Relaxed crystal structures

Ge3Sb4O12 (I-43d), relaxed in HSEsol:
{"group": "I-43d", "cell": {"a": 10.453}, "sites": [["Ge", "12a", 0.375, 0, 0.25], ["Sb", "16c", 0.0973, 0.0973, 0.0973], ["O", "48e", 0.0335, 0.1197, 0.6791]]}
